Relaxed structures from a DFT study of the Σ7 (321)[-111] symmetric tilt grain boundary in fcc Ir

They can include metastable forms and reference structures, such as a clean host or a free molecule. Learned potentials proposed many of the starting structures, and made any amorphous part.

One form of the boundary (Ir48), relaxed in r2SCAN:
{"group": "P2_1/c", "cell": {"a": 4.709, "b": 25.233, "c": 6.66, "beta": 118.13}, "sites": [["Ir", "4e", 0.0385, 0.5301, 0.679], ["Ir", "4e", 0.0906, 0.1944, 0.5272], ["Ir", "4e", 0.1067, 0.5916, 0.0351], ["Ir", "4e", 0.1764, 0.1321, 0.891], ["Ir", "4e", 0.1787, 0.652, 0.3924], ["Ir", "4e", 0.2112, 0.7149, 0.7201], ["Ir", "4e", 0.2497, 0.0715, 0.2495], ["Ir", "4e", 0.3199, 0.0108, 0.6053], ["Ir", "4e", 0.3945, 0.2288, 0.9558], ["Ir", "4e", 0.3945, 0.5501, 0.4639], ["Ir", "4e", 0.4639, 0.1723, 0.3167], ["Ir", "4e", 0.4661, 0.6123, 0.8233]]}

The boundary's supercell (Ir144), relaxed in r2SCAN:
144
Lattice="8.8796 -4.1531 0 2.2199 8.3061 0 0 0 25.2326" pbc="T T T"
Ir 6.1 -2.514 0.338
Ir 3.88 1.639 0.338
Ir 1.661 5.792 0.338
Ir 3.888 -1.036 0.878
Ir 1.668 3.117 0.878
Ir 8.327 3.117 0.878
Ir 1.663 0.443 1.384
Ir 8.322 0.443 1.384
Ir 6.102 4.596 1.384
Ir 8.332 -2.217 1.911
Ir 6.112 1.935 1.91
Ir 3.892 6.089 1.911
Ir 6.113 -0.731 2.406
Ir 3.893 3.422 2.406
Ir 10.552 3.422 2.407
Ir 3.882 0.742 2.909
Ir 1.662 4.895 2.909
Ir 8.322 4.895 2.909
Ir 1.696 2.227 3.424
Ir 8.355 2.227 3.424
Ir 6.135 6.38 3.424
Ir 1.687 -0.375 3.979
Ir 8.347 -0.376 3.978
Ir 6.127 3.777 3.978
Ir 8.215 -3.274 4.495
Ir 5.997 0.88 4.494
Ir 3.776 5.033 4.494
Ir 6.168 -1.637 4.846
Ir 3.948 2.516 4.846
Ir 10.608 2.515 4.846
Ir 9.496 -1.637 5.919
Ir 7.277 2.516 5.919
Ir 5.057 6.669 5.919
Ir 2.666 0.88 6.27
Ir 9.325 0.88 6.271
Ir 7.106 5.034 6.271
Ir 5.016 -0.376 6.786
Ir 2.796 3.777 6.786
Ir 9.456 3.777 6.785
Ir 7.244 -1.926 7.34
Ir 5.024 2.227 7.341
Ir 2.804 6.38 7.34
Ir 0.551 0.741 7.855
Ir 7.211 0.742 7.856
Ir 4.991 4.894 7.855
Ir 2.781 -0.731 8.358
Ir 9.44 -0.732 8.358
Ir 7.221 3.421 8.358
Ir 5 -2.218 8.854
Ir 2.78 1.935 8.854
Ir 9.439 1.935 8.854
Ir 4.991 0.443 9.38
Ir 2.771 4.596 9.38
Ir 9.431 4.596 9.38
Ir 7.215 -1.037 9.886
Ir 4.995 3.116 9.887
Ir 2.775 7.27 9.887
Ir 0.548 1.639 10.427
Ir 7.208 1.639 10.427
Ir 4.988 5.792 10.427
Ir 2.771 0.159 10.932
Ir 9.431 0.159 10.932
Ir 7.211 4.312 10.932
Ir 5.005 -1.33 11.418
Ir 2.785 2.823 11.418
Ir 9.445 2.823 11.418
Ir 7.202 -2.823 11.962
Ir 4.982 1.33 11.962
Ir 2.763 5.483 11.962
Ir 0.557 -0.159 12.449
Ir 7.216 -0.16 12.448
Ir 4.996 3.994 12.449
Ir 9.439 -1.639 12.954
Ir 7.219 2.514 12.954
Ir 4.999 6.667 12.954
Ir 2.772 1.036 13.494
Ir 9.432 1.036 13.494
Ir 7.212 5.189 13.494
Ir 4.997 -0.443 14
Ir 2.777 3.71 14
Ir 9.437 3.71 14
Ir 7.208 -1.936 14.527
Ir 4.988 2.218 14.527
Ir 2.768 6.371 14.527
Ir 0.547 0.731 15.023
Ir 7.207 0.731 15.023
Ir 4.987 4.884 15.023
Ir 2.778 -0.742 15.525
Ir 9.437 -0.741 15.525
Ir 7.217 3.412 15.526
Ir 4.964 -2.227 16.04
Ir 2.744 1.926 16.041
Ir 9.404 1.926 16.04
Ir 4.972 0.376 16.594
Ir 2.752 4.529 16.595
Ir 9.412 4.528 16.595
Ir 7.323 -0.88 17.11
Ir 5.103 3.273 17.11
Ir 2.884 7.427 17.111
Ir 0.492 1.638 17.462
Ir 7.152 1.637 17.462
Ir 4.932 5.79 17.462
Ir 6.043 -2.516 18.535
Ir 3.823 1.637 18.535
Ir 1.603 5.79 18.535
Ir 3.993 -0.881 18.888
Ir 1.774 3.273 18.887
Ir 8.434 3.273 18.886
Ir 1.644 0.376 19.402
Ir 8.304 0.376 19.402
Ir 6.084 4.529 19.402
Ir 8.296 -2.227 19.957
Ir 6.076 1.926 19.957
Ir 3.856 6.079 19.957
Ir 6.109 -0.741 20.472
Ir 3.889 3.411 20.472
Ir 10.549 3.412 20.471
Ir 3.879 0.732 20.974
Ir 1.659 4.885 20.974
Ir 8.319 4.884 20.974
Ir 1.66 2.218 21.47
Ir 8.32 2.218 21.47
Ir 6.1 6.371 21.47
Ir 1.669 -0.443 21.996
Ir 8.329 -0.443 21.997
Ir 6.109 3.71 21.997
Ir 8.324 -3.116 22.503
Ir 6.104 1.037 22.503
Ir 3.884 5.19 22.503
Ir 6.111 -1.639 23.043
Ir 3.891 2.514 23.043
Ir 10.551 2.514 23.043
Ir 3.889 -0.159 23.548
Ir 1.669 3.994 23.548
Ir 8.329 3.994 23.548
Ir 1.655 1.33 24.035
Ir 8.315 1.33 24.035
Ir 6.095 5.483 24.034
Ir 8.337 -1.33 24.578
Ir 6.117 2.823 24.579
Ir 3.897 6.976 24.579
Ir 6.103 0.159 25.065
Ir 3.883 4.313 25.065
Ir 10.543 4.312 25.065

The cleaved cell (Ir48), relaxed in r2SCAN:
48
Lattice="4.4398 4.1531 0 -2.2199 4.1531 0 0 0 38.2326" pbc="T T F"
Ir 0.642 2.548 7.076
Ir 0.56 5.187 7.515
Ir 2.763 3.688 7.986
Ir 2.782 6.366 8.43
Ir 0.52 0.702 8.878
Ir 0.534 3.414 9.483
Ir 0.558 6.099 10.014
Ir 2.784 4.613 10.513
Ir -1.658 3.132 11.004
Ir 0.54 1.645 11.537
Ir 0.542 4.314 12.024
Ir 2.772 2.822 12.532
Ir 2.762 5.475 13.072
Ir -1.66 3.992 13.563
Ir 0.559 2.515 14.077
Ir 0.558 5.195 14.609
Ir 2.777 3.708 15.121
Ir 2.766 6.37 15.636
Ir 0.547 0.73 16.137
Ir 0.555 3.409 16.636
Ir 0.526 6.085 17.162
Ir 2.747 4.539 17.711
Ir -1.551 3.284 18.23
Ir 0.492 1.646 18.58
Ir 1.602 5.799 19.652
Ir 1.779 3.284 20.002
Ir -0.583 4.539 20.522
Ir -0.584 1.932 21.071
Ir 1.665 7.562 21.596
Ir 1.657 4.883 22.095
Ir 1.657 2.217 22.597
Ir -0.553 3.708 23.112
Ir -0.552 1.042 23.624
Ir 1.669 6.668 24.156
Ir 1.67 3.992 24.669
Ir -0.568 5.475 25.161
Ir -0.558 2.822 25.701
Ir 3.872 4.314 26.209
Ir 1.65 5.798 26.695
Ir 1.672 3.132 27.229
Ir -0.545 4.613 27.719
Ir -0.552 1.946 28.218
Ir 1.644 7.568 28.75
Ir 1.63 4.855 29.354
Ir 1.672 2.213 29.803
Ir -0.567 3.688 30.246
Ir -0.55 1.034 30.718
Ir 1.752 6.701 31.157
